Relaxed structures from a DFT study of the gas-phase ligand exchange Cu(dmap)2 + AlH3 → CuH(dmap) + AlH2(dmap); dmap: 1-dimethylamino-2-propoxide

They can include metastable forms and fragments. Learned potentials proposed many of the starting structures.

A free molecule (10 C, 1 Cu, 24 H, 2 N and 2 O atoms, doublet), relaxed in ωB97X-D3(BJ):
39
pbc="F F F"
Cu -0.002 0.014 0.002
C -0.508 0.791 -3.969
H 0.202 0.846 -4.812
H -0.845 1.81 -3.72
H -1.387 0.213 -4.292
C 0.115 0.133 -2.74
H 0.453 -0.885 -3.045
O -0.802 0.058 -1.694
C 1.35 0.919 -2.277
H 1.058 1.975 -2.16
H 2.187 0.869 -3
N 1.776 0.436 -0.949
C 2.493 -0.844 -1.021
H 2.681 -1.197 0.003
H 1.877 -1.588 -1.544
H 3.452 -0.731 -1.561
C 2.575 1.422 -0.215
H 2.014 2.365 -0.143
H 2.751 1.045 0.8
H 3.537 1.615 -0.727
C 0.409 -0.188 4.056
H 0.397 0.913 4.109
H 1.438 -0.526 4.249
H -0.244 -0.59 4.849
C -0.03 -0.648 2.667
H -0.018 -1.764 2.669
O 0.817 -0.145 1.682
C -1.468 -0.194 2.379
H -1.527 0.89 2.565
H -2.215 -0.697 3.024
N -1.78 -0.409 0.953
C -2.062 -1.817 0.645
H -1.224 -2.446 0.975
H -2.984 -2.155 1.154
H -2.176 -1.921 -0.442
C -2.875 0.442 0.477
H -3.827 0.182 0.978
H -2.638 1.494 0.685
H -2.97 0.316 -0.61

A free molecule (5 C, 1 Cu, 13 H, 1 N and 1 O atoms, doublet), relaxed in ωB97X-D3(BJ):
21
pbc="F F F"
Cu 0.429 0.505 2.001
C 1.198 2.006 -1.654
H 1.014 1.637 -2.677
H 2.206 2.445 -1.616
H 0.472 2.803 -1.425
C 1.09 0.888 -0.62
H 1.831 0.105 -0.899
O 1.34 1.365 0.667
C -0.307 0.255 -0.648
H -0.506 -0.322 -1.572
H -1.053 1.062 -0.575
N -0.489 -0.607 0.546
C 0.266 -1.863 0.439
H 0.157 -2.43 1.374
H 1.331 -1.648 0.281
H -0.106 -2.475 -0.403
C -1.904 -0.88 0.815
H -1.992 -1.472 1.735
H -2.365 -1.433 -0.025
H -2.441 0.068 0.958
H -0.17 -0.009 3.298

A free molecule (1 Al, 5 C, 14 H, 1 N and 1 O atoms, singlet), relaxed in ωB97X-D3(BJ):
22
pbc="F F F"
Al -1.575 -0.114 -1.143
C 2.259 -0.037 -1.747
H 3.152 -0.041 -1.1
H 2.469 0.586 -2.628
H 2.065 -1.065 -2.094
C 1.038 0.506 -1.014
H 1.271 1.543 -0.69
O -0.093 0.516 -1.84
C 0.735 -0.338 0.239
H 1.446 -0.146 1.063
H 0.791 -1.405 -0.029
N -0.658 -0.08 0.682
C -0.795 1.264 1.275
H -1.842 1.427 1.56
H -0.149 1.363 2.164
H -0.519 2.026 0.535
C -1.13 -1.11 1.62
H -0.533 -1.101 2.549
H -2.184 -0.919 1.868
H -1.056 -2.096 1.144
H -1.877 -1.67 -1.37
H -2.814 0.89 -1.044

The products' complex (1 Al, 10 C, 1 Cu, 27 H, 2 N and 2 O atoms, doublet), relaxed in ωB97X-D3(BJ):
43
pbc="F F F"
Cu -0.378 -1.72 0.566
C 2.522 1.703 0.572
H 2.641 0.665 0.924
H 2.92 1.77 -0.452
H 3.121 2.363 1.221
C 1.048 2.098 0.584
H 0.982 3.154 0.249
O 0.297 1.28 -0.267
C 0.469 1.994 2.001
H 0.753 1.019 2.427
H 0.845 2.791 2.67
N -1 2.015 1.913
C -1.63 1.572 3.16
H -2.716 1.487 3.005
H -1.241 0.584 3.437
H -1.439 2.286 3.982
C -1.503 3.342 1.536
H -1.124 3.623 0.546
H -2.598 3.306 1.476
H -1.196 4.105 2.275
C -1.676 -0.698 -3.303
H -2.115 0.308 -3.233
H -1.192 -0.8 -4.288
H -2.494 -1.433 -3.229
C -0.677 -0.903 -2.172
H 0.121 -0.144 -2.258
O -1.313 -0.774 -0.918
C -0.057 -2.3 -2.216
H 0.558 -2.442 -3.126
H -0.874 -3.038 -2.236
N 0.742 -2.56 -1.004
C 1.996 -1.792 -1.005
H 2.538 -1.995 -0.07
H 1.775 -0.718 -1.051
H 2.635 -2.077 -1.863
C 1.016 -3.99 -0.841
H 0.068 -4.544 -0.785
H 1.613 -4.383 -1.685
H 1.562 -4.148 0.098
Al -1.308 0.688 0.223
H -1.176 -0.552 1.466
H -2.729 1.365 -0.073
H 0.216 -2.506 1.744

The products' complex (1 Al, 10 C, 1 Cu, 27 H, 2 N and 2 O atoms, doublet), relaxed in ωB97X-D3(BJ):
43
pbc="F F F"
Cu -0.096 0.257 -0.14
C -0.754 0.795 -4.079
H -0.11 0.746 -4.973
H -0.913 1.851 -3.809
H -1.731 0.356 -4.33
C -0.142 0.042 -2.898
H 0.011 -1.013 -3.223
O -0.981 0.094 -1.785
C 1.227 0.63 -2.538
H 1.128 1.722 -2.445
H 1.995 0.412 -3.306
N 1.66 0.131 -1.217
C 2.005 -1.297 -1.243
H 2.263 -1.618 -0.224
H 1.147 -1.885 -1.594
H 2.867 -1.487 -1.91
C 2.787 0.912 -0.695
H 2.504 1.971 -0.638
H 3.033 0.568 0.317
H 3.673 0.805 -1.348
C 0.491 -0.67 3.954
H 0.242 0.324 4.356
H 1.576 -0.822 4.047
H -0.022 -1.432 4.562
C 0.075 -0.773 2.493
H 0.332 -1.783 2.121
O 0.78 0.16 1.687
C -1.424 -0.537 2.304
H -1.668 0.444 2.734
H -2.026 -1.303 2.825
N -1.754 -0.501 0.865
C -1.981 -1.85 0.325
H -1.114 -2.49 0.543
H -2.881 -2.307 0.776
H -2.097 -1.772 -0.764
C -2.912 0.361 0.583
H -3.825 -0.031 1.067
H -2.707 1.373 0.957
H -3.051 0.407 -0.505
Al 0.661 1.994 1.848
H -0.415 2.382 2.976
H 2.123 2.624 1.998
H 0.023 2.208 0.327
